Relaxed crystal structures

YMoF6 (R-3), relaxed in r2SCANh:
{"group": "R-3", "cell": {"a": 5.943, "c": 14.598}, "sites": [["Y", "3a", 0, 0, 0], ["Mo", "3b", 0, 0, 0.5], ["F", "18f", 0.0097, 0.4839, 0.2476]]}
